Relaxed structures from a DFT study of Co(tmeda) adsorbed on Co/Si-terminated CoSi(100)

They can include metastable forms and reference structures, such as a clean host or a free molecule. Learned potentials proposed many of the starting structures, and made any amorphous part.

A slab (C6Co49H16N2Si48), relaxed in rev-vdW-DF2 with the first 48 atoms held:
121
Lattice="12.4992 0 0 -3.1248 9.3744 0 0 0 25" pbc="T T F"
Co 0 2.219 6
Co 6.25 2.219 6
Co 3.125 5.344 6
Co 9.374 5.344 6
Co 0 8.469 6
Co 6.25 8.469 6
Si 0.983 0 6.055
Si 7.232 0 6.055
Si 4.107 3.125 6.055
Si 10.357 3.125 6.055
Si 0.983 6.25 6.055
Si 7.232 6.25 6.055
Si 4.687 0.58 6.874
Si 10.937 0.58 6.874
Co 2.468 1.562 6.929
Co 8.718 1.562 6.929
Si 1.562 3.704 6.874
Si 7.812 3.704 6.874
Co -0.657 4.687 6.929
Co 5.593 4.687 6.929
Si -1.562 6.829 6.874
Si 4.687 6.829 6.874
Co 2.468 7.812 6.929
Co 8.718 7.812 6.929
Co 4.687 2.468 8.21
Co 10.937 2.468 8.21
Co 1.562 5.593 8.21
Co 7.812 5.593 8.21
Co -1.562 8.718 8.21
Co 4.687 8.718 8.21
Si 0.58 1.562 8.264
Si 6.829 1.562 8.264
Si 3.704 4.687 8.264
Si 9.954 4.687 8.264
Si 0.58 7.812 8.264
Si 6.829 7.812 8.264
Co 5.344 0 9.139
Co 11.594 0 9.139
Si 3.125 0.983 9.084
Si 9.374 0.983 9.084
Co 2.219 3.125 9.139
Co 8.469 3.125 9.139
Si 0 4.107 9.084
Si 6.25 4.107 9.084
Co -0.906 6.25 9.139
Co 5.344 6.25 9.139
Si 3.125 7.232 9.084
Si 9.374 7.232 9.084
Co 0.002 2.211 10.427
Co 6.256 2.22 10.425
Co 3.139 5.345 10.423
Co 9.392 5.342 10.416
Co 0.016 8.463 10.423
Co 6.275 8.47 10.433
Si 0.984 0.001 10.486
Si 7.241 0.004 10.494
Si 4.105 3.131 10.497
Si 10.355 3.12 10.494
Si 0.987 6.249 10.496
Si 7.236 6.245 10.48
Si 4.687 0.578 11.299
Si 10.929 0.565 11.345
Co 2.48 1.536 11.306
Co 8.735 1.546 11.323
Si 1.564 3.691 11.302
Si 7.806 3.703 11.296
Co -0.641 4.655 11.309
Co 5.6 4.677 11.319
Si -1.541 6.82 11.287
Si 4.703 6.82 11.303
Co 2.488 7.795 11.315
Co 8.734 7.793 11.303
Co 4.726 2.497 12.615
Co 10.968 2.488 12.62
Co 1.608 5.602 12.609
Co 7.858 5.615 12.591
Co -1.509 8.739 12.602
Co 4.733 8.71 12.612
Si 0.586 1.532 12.817
Si 6.853 1.574 12.794
Si 9.988 4.669 12.844
Si 6.882 7.753 12.816
Si 3.742 4.669 12.87
Si 0.617 7.801 12.857
Co 2.199 3.063 13.406
Co 8.421 3.137 13.414
Co -0.897 6.197 13.389
Si 3.203 7.186 13.449
Si 9.503 7.166 13.412
Co 2.219 9.333 13.402
Si 3.22 0.952 13.473
Si 0.091 4.061 13.48
Si 6.32 4.113 13.509
Co 5.324 6.234 13.451
Co 8.46 9.295 13.478
Si 9.403 1.079 13.569
Co 6.266 8.651 14.789
H 2.921 9.271 15.347
H 9.241 9.311 15.357
H 7.022 1.377 15.678
H 8.859 6.976 15.768
C 6.711 0.404 16.079
H 11.357 1.166 16.206
H 3.548 7.223 16.161
C 11.78 0.157 16.279
N 4.767 8.932 16.334
N 7.578 8.529 16.444
H 7.399 6.418 16.613
C 8.184 7.185 16.609
H 8.976 1.251 16.915
H 5.103 6.906 16.935
C 4.286 7.634 16.861
H 6.13 0.547 17.012
H -0.006 0.106 17.128
C 8.707 0.273 17.346
H 8.764 7.139 17.551
C 6.812 8.847 17.685
H 3.811 7.768 17.854
H 6.527 7.904 18.169
H 8.109 0.452 18.264
H 10.578 0.019 18.4

A slab (C6Co49H16N2Si48), relaxed in rev-vdW-DF2 with the first 48 atoms held:
121
Lattice="12.4992 0 0 -3.1248 9.3744 0 0 0 25" pbc="T T F"
Co 0 2.219 6
Co 6.25 2.219 6
Co 3.125 5.344 6
Co 9.374 5.344 6
Co 0 8.469 6
Co 6.25 8.469 6
Si 0.983 0 6.055
Si 7.232 0 6.055
Si 4.107 3.125 6.055
Si 10.357 3.125 6.055
Si 0.983 6.25 6.055
Si 7.232 6.25 6.055
Si 4.687 0.58 6.874
Si 10.937 0.58 6.874
Co 2.468 1.562 6.929
Co 8.718 1.562 6.929
Si 1.562 3.704 6.874
Si 7.812 3.704 6.874
Co -0.657 4.687 6.929
Co 5.593 4.687 6.929
Si -1.562 6.829 6.874
Si 4.687 6.829 6.874
Co 2.468 7.812 6.929
Co 8.718 7.812 6.929
Co 4.687 2.468 8.21
Co 10.937 2.468 8.21
Co 1.562 5.593 8.21
Co 7.812 5.593 8.21
Co -1.562 8.718 8.21
Co 4.687 8.718 8.21
Si 0.58 1.562 8.264
Si 6.829 1.562 8.264
Si 3.704 4.687 8.264
Si 9.954 4.687 8.264
Si 0.58 7.812 8.264
Si 6.829 7.812 8.264
Co 5.344 0 9.139
Co 11.594 0 9.139
Si 3.125 0.983 9.084
Si 9.374 0.983 9.084
Co 2.219 3.125 9.139
Co 8.469 3.125 9.139
Si 0 4.107 9.084
Si 6.25 4.107 9.084
Co -0.906 6.25 9.139
Co 5.344 6.25 9.139
Si 3.125 7.232 9.084
Si 9.374 7.232 9.084
Co 0.002 2.212 10.425
Co 6.257 2.221 10.428
Co 3.139 5.344 10.424
Co 9.391 5.341 10.417
Co 0.015 8.463 10.421
Co 6.272 8.47 10.435
Si 7.239 0.006 10.499
Si 4.106 3.131 10.499
Si 10.354 3.121 10.494
Si 0.985 6.247 10.493
Si 7.237 6.244 10.483
Si -2.14 9.373 10.483
Si 4.685 0.579 11.297
Si 10.929 0.564 11.342
Co 2.482 1.536 11.301
Co 8.731 1.545 11.328
Si 1.565 3.693 11.299
Si 7.807 3.702 11.301
Co -0.641 4.655 11.311
Co 5.6 4.677 11.32
Si -1.545 6.817 11.292
Si 4.703 6.824 11.297
Co 2.486 7.794 11.3
Co 8.736 7.792 11.306
Co 4.728 2.497 12.619
Co 10.962 2.485 12.617
Co 1.606 5.604 12.607
Co 7.862 5.615 12.599
Co -1.511 8.736 12.596
Co 4.736 8.716 12.623
Si 0.589 1.54 12.786
Si 6.852 1.571 12.825
Si 9.99 4.668 12.846
Si 0.611 7.801 12.847
Si 6.891 7.759 12.809
Si 3.743 4.673 12.873
Co 2.198 3.066 13.402
Co 8.425 3.134 13.421
Co -0.898 6.196 13.396
Co 5.331 6.242 13.441
Si 3.198 7.192 13.418
Si 9.498 7.165 13.436
Co 2.21 9.332 13.394
Si 3.217 0.951 13.474
Si 0.089 4.061 13.482
Si 6.322 4.113 13.505
Co 8.474 9.3 13.477
Si 9.395 1.068 13.568
Co 6.354 8.647 14.813
H 0.045 0.074 15.235
H 6.456 0.128 15.402
H 11.574 1.493 15.815
H 3.344 7.171 15.883
C 11.932 0.49 16.072
H 8.96 7.332 16.056
H 7.567 1.224 16.249
C 7.033 0.269 16.333
N 7.665 8.972 16.355
N 4.865 8.524 16.483
H 4.76 6.405 16.637
C 4.092 7.276 16.678
H 7.396 6.886 16.756
C 8.188 7.645 16.772
H 0.112 0.547 16.947
H 9.695 1.222 17.091
H 6.333 0.297 17.192
C 9.988 0.219 17.436
H 3.564 7.303 17.652
C 5.657 8.739 17.722
H 8.63 7.707 17.785
H 5.975 7.757 18.101
H 10.606 0.335 18.35
H 5.027 9.197 18.506

A slab (C6Co49H16N2Si48), relaxed in rev-vdW-DF2 with the first 48 atoms held:
121
Lattice="12.4992 0 0 -3.1248 9.3744 0 0 0 25" pbc="T T F"
Co 0 2.219 6
Co 6.25 2.219 6
Co 3.125 5.344 6
Co 9.374 5.344 6
Co 0 8.469 6
Co 6.25 8.469 6
Si 0.983 0 6.055
Si 7.232 0 6.055
Si 4.107 3.125 6.055
Si 10.357 3.125 6.055
Si 0.983 6.25 6.055
Si 7.232 6.25 6.055
Si 4.687 0.58 6.874
Si 10.937 0.58 6.874
Co 2.468 1.562 6.929
Co 8.718 1.562 6.929
Si 1.562 3.704 6.874
Si 7.812 3.704 6.874
Co -0.657 4.687 6.929
Co 5.593 4.687 6.929
Si -1.562 6.829 6.874
Si 4.687 6.829 6.874
Co 2.468 7.812 6.929
Co 8.718 7.812 6.929
Co 4.687 2.468 8.21
Co 10.937 2.468 8.21
Co 1.562 5.593 8.21
Co 7.812 5.593 8.21
Co -1.562 8.718 8.21
Co 4.687 8.718 8.21
Si 0.58 1.562 8.264
Si 6.829 1.562 8.264
Si 3.704 4.687 8.264
Si 9.954 4.687 8.264
Si 0.58 7.812 8.264
Si 6.829 7.812 8.264
Co 5.344 0 9.139
Co 11.594 0 9.139
Si 3.125 0.983 9.084
Si 9.374 0.983 9.084
Co 2.219 3.125 9.139
Co 8.469 3.125 9.139
Si 0 4.107 9.084
Si 6.25 4.107 9.084
Co -0.906 6.25 9.139
Co 5.344 6.25 9.139
Si 3.125 7.232 9.084
Si 9.374 7.232 9.084
Co 0.002 2.211 10.428
Co 6.256 2.219 10.424
Co 3.138 5.345 10.423
Co 9.392 5.341 10.416
Co 0.015 8.463 10.423
Co 6.275 8.47 10.433
Si 0.984 0 10.487
Si 7.241 0.004 10.494
Si 4.104 3.13 10.497
Si 10.355 3.119 10.494
Si 0.987 6.248 10.496
Si 7.236 6.244 10.479
Si 4.686 0.577 11.298
Si 10.929 0.564 11.345
Co 2.479 1.535 11.306
Co 8.735 1.545 11.324
Si 1.564 3.69 11.302
Si 7.806 3.701 11.296
Co -0.641 4.654 11.309
Co 5.599 4.676 11.319
Si -1.542 6.82 11.287
Si 4.703 6.819 11.302
Co 2.487 7.795 11.314
Co 8.733 7.792 11.302
Co 4.725 2.496 12.615
Co 10.967 2.486 12.621
Co 1.607 5.601 12.609
Co 7.857 5.613 12.591
Co -1.51 8.738 12.602
Co 4.731 8.708 12.611
Si 0.585 1.53 12.82
Si 6.853 1.573 12.795
Si 9.988 4.668 12.845
Si 6.881 7.751 12.813
Si 3.741 4.668 12.87
Si 0.616 7.8 12.856
Co 2.199 3.062 13.406
Co 8.421 3.135 13.415
Co -0.897 6.196 13.389
Si 3.203 7.185 13.447
Si 9.503 7.165 13.411
Co 2.219 9.333 13.402
Si 3.22 0.951 13.473
Si 0.09 4.06 13.48
Si 6.32 4.112 13.509
Co 5.323 6.233 13.45
Co 8.457 9.293 13.479
Si 9.402 1.075 13.572
Co 6.255 8.64 14.786
H 2.908 9.279 15.345
H 9.23 9.272 15.37
H 7.025 1.373 15.683
H 8.824 6.93 15.751
C 6.703 0.402 16.08
H 3.51 7.223 16.147
H 11.356 1.122 16.235
C 11.771 0.109 16.295
N 4.75 8.916 16.331
N 7.559 8.489 16.443
H 7.357 6.378 16.585
C 8.151 7.137 16.593
C 4.256 7.619 16.848
H 8.974 1.22 16.93
H 5.064 6.881 16.912
H 6.123 0.546 17.013
H 12.482 0.039 17.144
C 8.695 0.241 17.352
H 8.728 7.073 17.535
C 6.792 8.799 17.685
H 3.785 7.75 17.843
H 6.495 7.853 18.157
H 8.097 0.416 18.269
H 7.434 9.331 18.409

A slab (C6Co49H16N2Si48), relaxed in rev-vdW-DF2 with the first 48 atoms held:
121
Lattice="12.4992 0 0 -3.1248 9.3744 0 0 0 25" pbc="T T F"
Co 0 2.219 6
Co 6.25 2.219 6
Co 3.125 5.344 6
Co 9.374 5.344 6
Co 0 8.469 6
Co 6.25 8.469 6
Si 0.983 0 6.055
Si 7.232 0 6.055
Si 4.107 3.125 6.055
Si 10.357 3.125 6.055
Si 0.983 6.25 6.055
Si 7.232 6.25 6.055
Si 4.687 0.58 6.874
Si 10.937 0.58 6.874
Co 2.468 1.562 6.929
Co 8.718 1.562 6.929
Si 1.562 3.704 6.874
Si 7.812 3.704 6.874
Co -0.657 4.687 6.929
Co 5.593 4.687 6.929
Si -1.562 6.829 6.874
Si 4.687 6.829 6.874
Co 2.468 7.812 6.929
Co 8.718 7.812 6.929
Co 4.687 2.468 8.21
Co 10.937 2.468 8.21
Co 1.562 5.593 8.21
Co 7.812 5.593 8.21
Co -1.562 8.718 8.21
Co 4.687 8.718 8.21
Si 0.58 1.562 8.264
Si 6.829 1.562 8.264
Si 3.704 4.687 8.264
Si 9.954 4.687 8.264
Si 0.58 7.812 8.264
Si 6.829 7.812 8.264
Co 5.344 0 9.139
Co 11.594 0 9.139
Si 3.125 0.983 9.084
Si 9.374 0.983 9.084
Co 2.219 3.125 9.139
Co 8.469 3.125 9.139
Si 0 4.107 9.084
Si 6.25 4.107 9.084
Co -0.906 6.25 9.139
Co 5.344 6.25 9.139
Si 3.125 7.232 9.084
Si 9.374 7.232 9.084
Co 0.013 2.211 10.423
Co 6.267 2.22 10.433
Co 3.135 5.343 10.424
Co 9.389 5.333 10.421
Co 0.011 8.467 10.424
Co 6.264 8.472 10.422
Si 7.236 0.013 10.499
Si 4.106 3.125 10.486
Si 10.358 3.111 10.502
Si 0.981 6.247 10.494
Si 7.239 6.249 10.479
Si -2.139 9.371 10.498
Si 4.695 0.564 11.32
Si 10.944 0.57 11.304
Co 2.488 1.531 11.32
Co 8.736 1.548 11.336
Si 1.567 3.688 11.304
Si 7.826 3.696 11.309
Co -0.641 4.65 11.313
Co 5.596 4.685 11.284
Si -1.553 6.811 11.302
Si 4.685 6.839 11.295
Co 2.476 7.796 11.306
Co 8.75 7.778 11.302
Co 4.723 2.498 12.598
Co 10.987 2.47 12.628
Co 1.6 5.605 12.607
Co 7.856 5.614 12.594
Co -1.502 8.728 12.614
Co 4.736 8.754 12.615
Si 9.973 4.644 12.824
Si 6.868 7.801 12.777
Si 0.618 1.541 12.853
Si 6.825 1.568 12.858
Si 3.734 4.68 12.85
Si 0.618 7.794 12.857
Co 2.222 3.071 13.406
Si 6.295 4.117 13.417
Co -0.915 6.183 13.402
Co 5.327 6.225 13.408
Si 3.205 7.196 13.445
Co 8.494 9.304 13.395
Si 3.235 0.949 13.497
Co 8.406 3.09 13.476
Si 0.098 4.059 13.481
Si 9.478 7.181 13.474
Co 2.231 9.313 13.451
Si 9.528 0.916 13.555
Co 7.744 0.88 14.826
H 5.354 6.926 15.339
H 8.493 3.849 15.435
H 6.795 7.948 15.695
H 6.146 3.529 15.781
H 3.277 7.467 16.135
C 5.831 7.597 16.087
H 9.676 2.797 16.283
N 4.94 8.742 16.35
C 8.678 3.246 16.35
N 7.643 2.191 16.471
H 5.525 2.064 16.573
C 6.312 2.829 16.61
C 3.651 8.21 16.85
H 2.894 9 16.923
H 9.722 0.481 16.982
H 5.987 7.01 17.014
H 8.631 3.934 17.22
C 8.738 0.191 17.385
H 6.253 3.386 17.565
C 7.906 1.403 17.709
H 3.787 7.728 17.84
H 6.942 1.096 18.136
H 5.78 8.965 18.303
H 8.407 2.035 18.464

A slab (C6Co49H16N2Si48), relaxed in rev-vdW-DF2 with the first 48 atoms held:
121
Lattice="12.4992 0 0 -3.1248 9.3744 0 0 0 25" pbc="T T F"
Co 0 2.219 6
Co 6.25 2.219 6
Co 3.125 5.344 6
Co 9.374 5.344 6
Co 0 8.469 6
Co 6.25 8.469 6
Si 0.983 0 6.055
Si 7.232 0 6.055
Si 4.107 3.125 6.055
Si 10.357 3.125 6.055
Si 0.983 6.25 6.055
Si 7.232 6.25 6.055
Si 4.687 0.58 6.874
Si 10.937 0.58 6.874
Co 2.468 1.562 6.929
Co 8.718 1.562 6.929
Si 1.562 3.704 6.874
Si 7.812 3.704 6.874
Co -0.657 4.687 6.929
Co 5.593 4.687 6.929
Si -1.562 6.829 6.874
Si 4.687 6.829 6.874
Co 2.468 7.812 6.929
Co 8.718 7.812 6.929
Co 4.687 2.468 8.21
Co 10.937 2.468 8.21
Co 1.562 5.593 8.21
Co 7.812 5.593 8.21
Co -1.562 8.718 8.21
Co 4.687 8.718 8.21
Si 0.58 1.562 8.264
Si 6.829 1.562 8.264
Si 3.704 4.687 8.264
Si 9.954 4.687 8.264
Si 0.58 7.812 8.264
Si 6.829 7.812 8.264
Co 5.344 0 9.139
Co 11.594 0 9.139
Si 3.125 0.983 9.084
Si 9.374 0.983 9.084
Co 2.219 3.125 9.139
Co 8.469 3.125 9.139
Si 0 4.107 9.084
Si 6.25 4.107 9.084
Co -0.906 6.25 9.139
Co 5.344 6.25 9.139
Si 3.125 7.232 9.084
Si 9.374 7.232 9.084
Co 0.014 2.22 10.424
Co 6.267 2.216 10.417
Co 3.147 5.345 10.435
Co 9.39 5.338 10.421
Co 0.008 8.471 10.428
Co 6.251 8.462 10.425
Si 0.981 0.006 10.499
Si 4.112 3.119 10.483
Si 10.36 3.123 10.493
Si 7.235 6.248 10.483
Si 0.99 6.256 10.5
Si 4.104 9.37 10.493
Si 4.682 0.577 11.301
Si 10.94 0.568 11.299
Co 8.734 1.531 11.311
Co 2.476 1.552 11.32
Si 1.578 3.7 11.298
Si 7.83 3.692 11.292
Co -0.638 4.669 11.3
Co 5.611 4.668 11.306
Si -1.563 6.828 11.297
Si 4.68 6.814 11.342
Co 2.481 7.795 11.329
Co 8.733 7.786 11.301
Co 4.738 2.49 12.599
Co 10.981 2.48 12.607
Co 1.613 5.591 12.625
Co 7.864 5.611 12.595
Co -1.521 8.746 12.619
Co 4.713 8.735 12.616
Si 6.866 1.543 12.845
Si 3.767 4.634 12.81
Si 9.986 4.676 12.847
Si 0.603 7.821 12.826
Si 6.839 7.79 12.784
Si 0.619 1.549 12.873
Co 5.301 0.009 13.421
Co 2.207 3.118 13.442
Co 8.477 3.072 13.396
Si 6.374 4.04 13.435
Si 0.073 4.067 13.42
Co -0.914 6.208 13.395
Co 8.448 9.316 13.402
Si 9.464 0.936 13.482
Si 3.198 0.988 13.505
Co 5.353 6.175 13.475
Si 9.467 7.201 13.474
Si 3.147 7.318 13.568
Co 3.239 5.525 14.815
H 6.308 6.321 15.223
H 0.223 6.386 15.411
H 5.34 7.743 15.803
H 0.24 4.052 15.89
H 5.851 4.208 16.053
C 5.699 6.74 16.061
C 0.803 6.526 16.341
H 1.337 7.481 16.255
N 4.558 5.849 16.352
N 1.76 5.407 16.489
H 1.656 3.288 16.649
C 0.987 4.159 16.686
H 4.291 3.765 16.763
C 5.084 4.524 16.771
H 6.383 6.8 16.933
H 3.47 7.478 17.088
H 0.106 6.555 17.201
C 3.762 6.475 17.435
H 0.458 4.188 17.66
C 2.555 5.622 17.726
H 5.532 4.591 17.782
H 2.873 4.641 18.106
H 4.383 6.591 18.346
H 1.928 6.083 18.511
